Relaxed structures: P63/m Ba4Ta2O9(10-10) on Pmc21 ScAlN2(010) [wurtzite (10-10)]

1 cell of Ba4Ta2O9(10-10) on 6 of ScAlN2(010), with [1-210] along [10-1]; the film is strained by +2.1% and −3.3% in the plane and +0.9% along its normal. The learned potential PET-MAD placed the film on the substrate, for up to three pairs of terminations. DFT then relaxed up to 6 Å on each side of the interface, with the rest of the substrate held and the rest of the film rigid, and the same atoms of each slab alone.

The interface (48 Al, 32 Ba, 96 N, 72 O, 48 Sc and 16 Ta atoms), relaxed in r2SCAN+rVV10:
312
Lattice="3.3217 4.9339 0 -13.2869 9.8678 0 0 0 60.48" pbc="T T F"
N -3.328 2.862 7.099
N -0.006 2.862 7.099
Sc -3.328 4.903 7.074
Sc -0.006 4.903 7.074
N -9.972 7.796 7.099
N -6.65 7.796 7.099
N -3.328 7.796 7.099
Sc -9.971 9.837 7.074
Sc -6.649 9.837 7.074
Sc -3.328 9.837 7.074
N -9.972 12.73 7.099
Sc -9.971 14.771 7.074
Al -1.668 2.433 7.936
Al -8.311 7.366 7.936
Al -4.989 7.367 7.936
Al -1.668 7.366 7.936
Al -11.633 12.3 7.936
Al -8.311 12.3 7.936
N -4.989 5.445 8.081
N -1.667 5.445 8.081
N 1.654 5.445 8.081
N -11.633 10.379 8.081
N -8.311 10.379 8.081
N -4.989 10.379 8.081
N -1.666 2.97 9.751
N 1.655 2.97 9.751
N -8.31 7.904 9.751
N -4.988 7.904 9.751
N -1.666 7.904 9.751
N -8.31 12.838 9.751
Al -4.988 4.844 9.871
Al -1.666 4.844 9.871
Al 1.656 4.844 9.871
Al -11.631 9.778 9.871
Al -8.309 9.778 9.871
Al -4.988 9.778 9.871
N -0.005 0.309 10.776
Sc -3.325 2.473 10.823
Sc -0.004 2.473 10.823
N -6.648 5.243 10.776
N -3.326 5.243 10.776
N -0.005 5.243 10.776
Sc -9.969 7.407 10.823
Sc -6.647 7.407 10.823
Sc -3.325 7.407 10.823
N -9.97 10.177 10.776
N -6.648 10.177 10.776
Sc -9.969 12.341 10.823
Sc 0 0.003 12.892
N -3.322 2.775 12.94
N 0 2.775 12.94
Sc -6.644 4.937 12.892
Sc -3.322 4.937 12.892
Sc 0 4.937 12.892
N -9.965 7.709 12.94
N -6.644 7.709 12.94
N -3.322 7.709 12.94
Sc -9.965 9.871 12.892
Sc -6.644 9.871 12.892
N -9.965 12.643 12.94
Al -1.661 2.375 13.867
Al -8.304 7.309 13.867
Al -4.983 7.309 13.867
Al -1.661 7.309 13.867
Al -11.626 12.243 13.867
Al -8.304 12.243 13.867
N -4.983 5.431 13.986
N -1.661 5.431 13.986
N 1.661 5.431 13.986
N -11.626 10.364 13.986
N -8.304 10.364 13.986
N -4.983 10.364 13.986
N -1.661 2.964 15.638
N 1.661 2.964 15.638
N -8.304 7.897 15.638
N -4.983 7.897 15.638
N -1.661 7.897 15.638
N -8.304 12.831 15.638
Al -4.983 4.842 15.757
Al -1.661 4.842 15.757
Al 1.661 4.842 15.757
Al -11.626 9.776 15.757
Al -8.304 9.776 15.757
Al -4.983 9.776 15.757
N 0 0.308 16.684
Sc -3.322 2.47 16.732
Sc 0 2.47 16.732
N -6.644 5.242 16.684
N -3.322 5.242 16.684
N 0 5.242 16.684
Sc -9.965 7.404 16.732
Sc -6.644 7.404 16.732
Sc -3.322 7.404 16.732
N -9.965 10.176 16.684
N -6.644 10.176 16.684
Sc -9.965 12.338 16.732
Sc 0 0.003 18.808
Sc -6.644 4.937 18.808
Sc -3.322 4.937 18.808
Sc 0 4.937 18.808
Sc -9.965 9.871 18.808
Sc -6.644 9.871 18.808
N -3.322 2.775 18.855
N 0 2.775 18.855
N -9.965 7.709 18.855
N -6.644 7.709 18.855
N -3.322 7.709 18.855
N -9.965 12.643 18.855
Al -1.661 2.375 19.783
Al -8.304 7.309 19.783
Al -4.983 7.309 19.783
Al -1.661 7.309 19.783
Al -11.626 12.243 19.783
Al -8.304 12.243 19.783
N -4.983 5.431 19.901
N -1.661 5.431 19.901
N 1.661 5.431 19.901
N -11.626 10.364 19.901
N -8.304 10.364 19.901
N -4.983 10.364 19.901
N -1.661 2.964 21.554
N 1.661 2.964 21.554
N -8.304 7.897 21.554
N -4.983 7.897 21.554
N -1.661 7.897 21.554
N -8.304 12.831 21.554
Al -4.983 4.842 21.673
Al -1.661 4.842 21.673
Al 1.661 4.842 21.673
Al -11.626 9.776 21.673
Al -8.304 9.776 21.673
Al -4.983 9.776 21.673
N 0 0.308 22.6
Sc -3.322 2.47 22.648
Sc 0 2.47 22.648
N -6.644 5.242 22.6
N -3.322 5.242 22.6
N 0 5.242 22.6
Sc -9.965 7.404 22.648
Sc -6.644 7.404 22.648
Sc -3.322 7.404 22.648
N -9.965 10.176 22.6
N -6.644 10.176 22.6
Sc -9.965 12.338 22.648
Sc 0.005 0.015 24.735
N -3.286 2.787 24.742
Sc -3.298 4.945 24.703
Sc 0.031 4.923 24.712
Sc -9.959 9.884 24.736
Sc -6.671 9.864 24.698
Sc -3.329 9.861 24.721
N 0.011 2.766 24.773
N -9.967 7.731 24.77
N -6.662 7.705 24.754
N -3.323 7.708 24.792
N -9.957 12.65 24.772
Al -1.657 2.37 25.696
Al -8.314 7.316 25.692
Al -5.02 7.284 25.676
Al -1.608 7.31 25.657
Al -11.616 12.245 25.686
Al -8.295 12.249 25.689
N -4.971 5.418 25.76
N -1.622 5.435 25.76
N 1.664 5.425 25.832
N -11.62 10.37 25.811
N -8.293 10.373 25.825
N -5.02 10.366 25.758
N -1.52 7.911 27.421
N -1.652 2.987 27.476
N 1.684 2.961 27.486
N -5.144 7.829 27.484
N -8.264 7.914 27.483
Al -5.112 9.727 27.497
N -8.308 12.855 27.477
Al -4.869 4.87 27.561
Al -1.643 4.907 27.554
Al -11.644 9.838 27.626
Al -8.234 9.834 27.646
Al 1.663 4.886 27.653
Sc -3.302 7.608 28.335
N -3.373 9.902 28.294
N -3.254 5.484 28.4
N -0.003 0.419 28.477
Sc -0.002 2.478 28.497
Sc -6.728 6.978 28.545
Sc -9.928 7.552 28.516
N -9.944 10.209 28.471
N -6.598 10.393 28.514
Sc -9.946 12.273 28.491
Sc -3.288 2.455 28.608
N -0.022 5.249 28.55
O -3.589 3.096 30.556
O -6.891 6.982 30.59
Ba -5.361 9.214 30.749
Ba -1.93 5.578 30.82
O -2.896 8.964 31.44
O -4.397 5.931 31.645
Ta -4.335 3.838 32.179
Ta -6.318 6.054 32.208
O -4.719 10.473 32.872
O -1.347 7.123 32.999
O -2.708 4.274 33.083
O -6.135 7.598 33.262
O -5.415 4.865 33.811
Ba -0.37 4.955 34.142
Ba -3.674 7.495 34.098
Ba -6.997 9.958 34.092
O -11.822 10.102 34.419
Ba -10.357 12.351 34.38
O 2.015 5.071 34.737
O -7.614 12.325 34.771
O 0.211 2.724 35.255
O -9.142 9.782 35.342
Ba -3.78 3.847 35.709
Ba -6.91 6.171 35.699
Ta 0.073 0.903 35.762
Ta -10.803 8.977 35.766
O -1.561 6.298 35.923
O -5.381 9.145 35.889
O -9.495 13.649 36.443
O -4.367 6.474 36.545
O -11.312 10.939 36.789
O -2.856 8.601 36.98
O -0.837 1.127 37.426
O -10.338 8.246 37.468
Ta -4.885 8.337 37.55
Ba 1.385 3.661 37.565
Ta -2.509 6.534 37.557
Ba -8.776 11.209 37.581
O -6.51 7.486 37.992
O -2.771 4.737 38.066
O -4.899 9.82 38.719
O -1.144 7.035 38.757
O -3.87 7.231 39.072
Ba -2.031 2.513 39.322
Ba -5.366 4.962 39.313
Ba -8.675 7.446 39.324
Ba -11.989 9.923 39.336
O -10.153 12.594 39.575
O 0.405 2.908 39.892
O -9.124 9.999 39.933
O 2.018 5.216 40.583
O -7.516 12.33 40.658
Ta 1.769 3.417 41.093
Ba -2.134 6.291 41.084
Ba -5.259 8.611 41.07
Ta -9.141 11.481 41.1
O -3.222 3.882 41.229
O -7.011 6.641 41.182
O -11.17 11.205 41.615
O -2.7 8.944 41.845
O -9.666 13.35 42.102
O -4.512 6.148 42.334
O 0.824 3.593 42.727
O -8.678 10.713 42.769
Ba -0.276 1.194 42.866
Ta -4.17 4.067 42.858
Ta -6.546 5.87 42.851
Ba -10.437 8.742 42.882
O -4.849 9.953 43.293
O -1.11 7.204 43.368
O -6.56 7.353 44.02
O -2.805 4.568 44.058
O -5.531 4.764 44.374
Ba -0.37 4.98 44.623
Ba -3.705 7.429 44.615
Ba -7.015 9.913 44.625
Ba -10.328 12.39 44.637
O -11.814 10.127 44.876
O 2.066 5.375 45.194
O -7.464 12.466 45.234
O 0.357 2.749 45.885
O -9.177 9.863 45.96
Ta 0.108 0.95 46.395
Ba -3.795 3.824 46.385
Ba -6.92 6.144 46.371
Ta -10.802 9.014 46.402
O -1.561 6.348 46.53
O -5.351 9.108 46.483
O -9.509 13.672 46.916
O -4.37 6.391 47.168
O -11.329 10.874 47.408
O -2.876 8.647 47.496
O -0.851 1.154 48.027
O -10.302 8.243 48.077
Ba 1.382 3.643 48.187
Ta -2.471 6.575 48.195
Ta -4.879 8.393 48.193
Ba -8.763 11.2 48.213
O -6.523 7.56 48.615
O -2.585 4.765 48.735
O -1.074 7.364 49.174
O -4.78 9.998 49.159
O -3.843 7.287 49.537
Ba -5.329 5.006 49.552
Ba -2.031 2.485 49.87
Ba -8.66 7.479 49.892
Ba -11.978 9.924 49.923
O -10.129 12.579 50.185
O 0.435 2.799 50.495
O -9.095 10.016 50.581
O 1.95 5.217 51.219
O -7.448 12.363 51.362
Ta 1.754 3.384 51.731
Ta -9.097 11.496 51.771
O -11.178 11.143 52.243
O -9.653 13.402 52.678
Ba -0.256 1.161 53.308
O 0.707 3.499 53.261
Ba -10.449 8.835 53.39
O -8.674 10.649 53.365

The strained slab of P63/m Ba4Ta2O9(10-10) alone (32 Ba, 72 O and 16 Ta atoms), relaxed in r2SCAN+rVV10:
120
Lattice="3.3217 4.9339 0 -13.2869 9.8678 0 0 0 35.84" pbc="T T F"
O -7.02 6.718 6.533
Ba -5.24 8.534 6.542
O -3.112 3.999 6.616
Ba -2.124 6.341 6.619
O -2.703 8.905 7.224
O -4.507 6.228 7.64
Ta -6.573 5.877 8.13
Ta -4.141 4.132 8.161
O -4.899 9.949 8.55
O -1 7.237 8.682
O -6.554 7.365 9.305
O -2.817 4.751 9.368
O -5.538 4.796 9.699
Ba -0.347 5.032 10.029
Ba -3.7 7.458 9.998
Ba -7.024 9.894 10.005
Ba -10.351 12.36 10.343
O -11.826 10.103 10.35
O 2.024 5.067 10.7
O -7.577 12.321 10.715
O 0.188 2.744 11.159
O -9.16 9.825 11.279
Ta 0.082 0.935 11.7
Ba -3.775 3.874 11.702
Ba -6.912 6.176 11.694
Ta -10.802 8.981 11.697
O -5.37 9.133 11.809
O -1.545 6.36 11.859
O -9.475 13.663 12.393
O -4.355 6.494 12.481
O -11.317 10.981 12.717
O -2.853 8.63 12.941
O -0.826 1.153 13.365
O -10.327 8.272 13.407
Ba 1.396 3.687 13.504
Ta -2.498 6.56 13.496
Ta -4.874 8.363 13.489
Ba -8.765 11.235 13.52
O -6.499 7.512 13.931
O -2.76 4.763 14.006
O -1.133 7.061 14.696
O -4.888 9.846 14.658
O -3.859 7.257 15.012
Ba -2.02 2.539 15.261
Ba -5.355 4.988 15.253
Ba -8.664 7.472 15.263
Ba -11.978 9.949 15.275
O -10.142 12.62 15.514
O 0.416 2.934 15.831
O -9.113 10.025 15.872
O 2.029 5.242 16.523
O -7.505 12.357 16.598
Ta 1.78 3.443 17.033
Ba -2.123 6.317 17.023
Ba -5.248 8.638 17.009
Ta -9.13 11.507 17.039
O -7 6.667 17.121
O -3.211 3.908 17.168
O -11.159 11.231 17.554
O -2.688 8.97 17.784
O -9.655 13.376 18.041
O -4.501 6.174 18.273
O 0.835 3.619 18.666
O -8.666 10.739 18.708
Ba -0.265 1.22 18.806
Ta -4.159 4.093 18.797
Ta -6.534 5.896 18.791
Ba -10.426 8.768 18.821
O -4.838 9.979 19.232
O -1.099 7.23 19.307
O -2.793 4.594 19.997
O -6.548 7.379 19.959
O -5.52 4.79 20.313
Ba -0.359 5.006 20.563
Ba -3.694 7.455 20.554
Ba -7.003 9.939 20.564
Ba -10.317 12.416 20.576
O -11.803 10.153 20.815
O 2.077 5.401 21.133
O -7.452 12.492 21.174
O 0.368 2.775 21.824
O -9.166 9.89 21.899
Ta 0.119 0.976 22.334
Ba -3.784 3.85 22.324
Ba -6.908 6.171 22.311
Ta -10.79 9.04 22.341
O -5.339 9.134 22.422
O -1.55 6.375 22.469
O -9.498 13.698 22.855
O -4.359 6.418 23.107
O -11.317 10.9 23.347
O -2.865 8.673 23.435
O -0.84 1.18 23.966
O -10.291 8.269 24.017
Ba 1.393 3.669 24.126
Ta -2.46 6.601 24.135
Ta -4.868 8.419 24.132
Ba -8.752 11.226 24.152
O -6.512 7.586 24.555
O -2.574 4.791 24.674
O -1.063 7.391 25.113
O -4.769 10.024 25.098
Ba -5.318 5.032 25.491
O -3.832 7.313 25.476
Ba -2.02 2.511 25.809
Ba -8.649 7.505 25.831
Ba -11.967 9.951 25.862
O -10.118 12.605 26.124
O 0.446 2.825 26.435
O -9.084 10.042 26.52
O 1.961 5.243 27.159
O -7.437 12.389 27.302
Ta 1.765 3.41 27.67
Ta -9.085 11.522 27.71
O -11.167 11.169 28.182
O -9.642 13.428 28.618
Ba -0.245 1.187 29.247
O 0.718 3.526 29.201
Ba -10.438 8.861 29.329
O -8.662 10.675 29.305
